Relaxed surfaces of ScMoGe (I4/mmm)

Miller indices refer to the conventional cell with roughly a = 3.9 Å, c = 14.3 Å. A slab's termination, or an adsorbate's site, needn't be the most stable one. Unless it was free, the lattice is the bulk crystal's, which may come from another functional.

A (001) slab with H2O added as an adsorbate (16 Ge, 2 H, 16 Mo, 1 O and 16 Sc atoms), relaxed in r2SCAN with the first 24 atoms held:
51
Lattice="7.6587 0 0 0 7.6587 0 0 0 27.0285" pbc="T T F"
Sc 0 0 6.326
Sc 3.829 0 6.326
Sc 0 3.829 6.326
Sc 3.829 3.829 6.326
Ge 1.915 1.915 6.69
Ge 5.744 1.915 6.69
Ge 1.915 5.744 6.69
Ge 5.744 5.744 6.69
Mo 1.915 0 8.659
Mo 5.744 0 8.659
Mo 0 1.915 8.659
Mo 3.829 1.915 8.659
Mo 1.915 3.829 8.659
Mo 5.744 3.829 8.659
Mo 0 5.744 8.659
Mo 3.829 5.744 8.659
Ge 1.915 1.915 10.607
Ge 5.744 1.915 10.607
Ge 1.915 5.744 10.607
Ge 5.744 5.744 10.607
Sc 0 0 11.102
Sc 3.829 0 11.102
Sc 0 3.829 11.102
Sc 3.829 3.829 11.102
Sc 1.915 1.913 13.428
Sc 5.744 1.911 13.423
Sc 1.915 5.742 13.424
Sc 5.744 5.745 13.432
Ge -0.001 3.827 13.918
Ge 3.83 3.827 13.918
Ge 0.002 7.658 13.923
Ge 3.827 7.658 13.923
Mo 1.915 0.014 15.874
Mo 5.744 0 15.869
Mo 0.003 1.915 15.867
Mo 3.827 1.915 15.867
Mo 1.915 3.815 15.863
Mo 5.744 3.825 15.862
Mo 0.008 5.741 15.864
Mo 3.821 5.741 15.864
Ge 3.833 3.825 17.828
Ge 7.655 3.825 17.828
Ge 0.001 7.657 17.832
Ge 3.829 7.657 17.832
Sc 5.744 1.915 18.183
Sc 1.915 5.726 18.167
Sc 5.744 5.739 18.179
Sc 1.915 1.934 18.285
H 1.144 0.787 20.502
H 2.685 0.787 20.502
O 1.915 1.381 20.505

A (001) slab with NH3 added as an adsorbate (16 Ge, 3 H, 16 Mo, 1 N and 16 Sc atoms), relaxed in r2SCAN with the first 24 atoms held:
52
Lattice="7.6587 0 0 0 7.6587 0 0 0 27.0285" pbc="T T F"
Sc 0 0 6.326
Sc 3.829 0 6.326
Sc 0 3.829 6.326
Sc 3.829 3.829 6.326
Ge 1.915 1.915 6.69
Ge 5.744 1.915 6.69
Ge 1.915 5.744 6.69
Ge 5.744 5.744 6.69
Mo 1.915 0 8.659
Mo 5.744 0 8.659
Mo 0 1.915 8.659
Mo 3.829 1.915 8.659
Mo 1.915 3.829 8.659
Mo 5.744 3.829 8.659
Mo 0 5.744 8.659
Mo 3.829 5.744 8.659
Ge 1.915 1.915 10.607
Ge 5.744 1.915 10.607
Ge 1.915 5.744 10.607
Ge 5.744 5.744 10.607
Sc 0 0 11.102
Sc 3.829 0 11.102
Sc 0 3.829 11.102
Sc 3.829 3.829 11.102
Sc 1.915 1.916 13.43
Sc 5.744 1.916 13.424
Sc 1.915 5.746 13.424
Sc 5.744 5.746 13.432
Ge 0.001 0.002 13.921
Ge 3.829 0.002 13.921
Ge 0.001 3.83 13.921
Ge 3.828 3.83 13.921
Mo 1.915 0.01 15.87
Mo 5.744 0.004 15.864
Mo 0.008 1.916 15.87
Mo 3.821 1.916 15.87
Mo 1.915 3.823 15.87
Mo 5.744 3.828 15.864
Mo 0.003 5.746 15.864
Mo 3.826 5.746 15.864
Ge 3.83 0 17.832
Ge 7.658 0 17.832
Ge 3.832 3.833 17.831
Ge 7.656 3.833 17.831
Sc 5.744 1.916 18.17
Sc 1.915 5.746 18.17
Sc 5.744 5.746 18.18
Sc 1.915 1.914 18.288
N 1.915 2.019 20.629
H 1.092 2.526 20.94
H 2.737 2.526 20.94
H 1.915 1.104 21.064

A (001) slab (16 Ge, 16 Mo and 16 Sc atoms), relaxed in r2SCAN with the first 24 atoms held:
48
Lattice="7.6587 0 0 0 7.6587 0 0 0 27.0285" pbc="T T F"
Sc 0 0 6.326
Sc 3.829 0 6.326
Sc 0 3.829 6.326
Sc 3.829 3.829 6.326
Ge 1.915 1.915 6.69
Ge 5.744 1.915 6.69
Ge 1.915 5.744 6.69
Ge 5.744 5.744 6.69
Mo 1.915 0 8.659
Mo 5.744 0 8.659
Mo 0 1.915 8.659
Mo 3.829 1.915 8.659
Mo 1.915 3.829 8.659
Mo 5.744 3.829 8.659
Mo 0 5.744 8.659
Mo 3.829 5.744 8.659
Ge 1.915 1.915 10.607
Ge 5.744 1.915 10.607
Ge 1.915 5.744 10.607
Ge 5.744 5.744 10.607
Sc 0 0 11.102
Sc 3.829 0 11.102
Sc 0 3.829 11.102
Sc 3.829 3.829 11.102
Sc 1.915 1.913 13.428
Sc 5.744 1.913 13.426
Sc 1.915 5.742 13.426
Sc 5.744 5.742 13.437
Ge 0 3.827 13.923
Ge 3.829 3.827 13.923
Ge 0 7.657 13.923
Ge 3.829 7.657 13.923
Mo 1.915 0.001 15.865
Mo 5.744 0.004 15.872
Mo 0.003 1.913 15.865
Mo 3.827 1.913 15.865
Mo 1.915 3.824 15.865
Mo 5.744 3.82 15.871
Mo 0.007 5.742 15.871
Mo 3.822 5.742 15.871
Ge 0.003 0 17.836
Ge 3.827 0 17.836
Ge 0.004 3.823 17.837
Ge 3.826 3.823 17.837
Sc 1.915 1.912 18.198
Sc 5.744 1.912 18.195
Sc 1.915 5.741 18.195
Sc 5.744 5.741 18.191
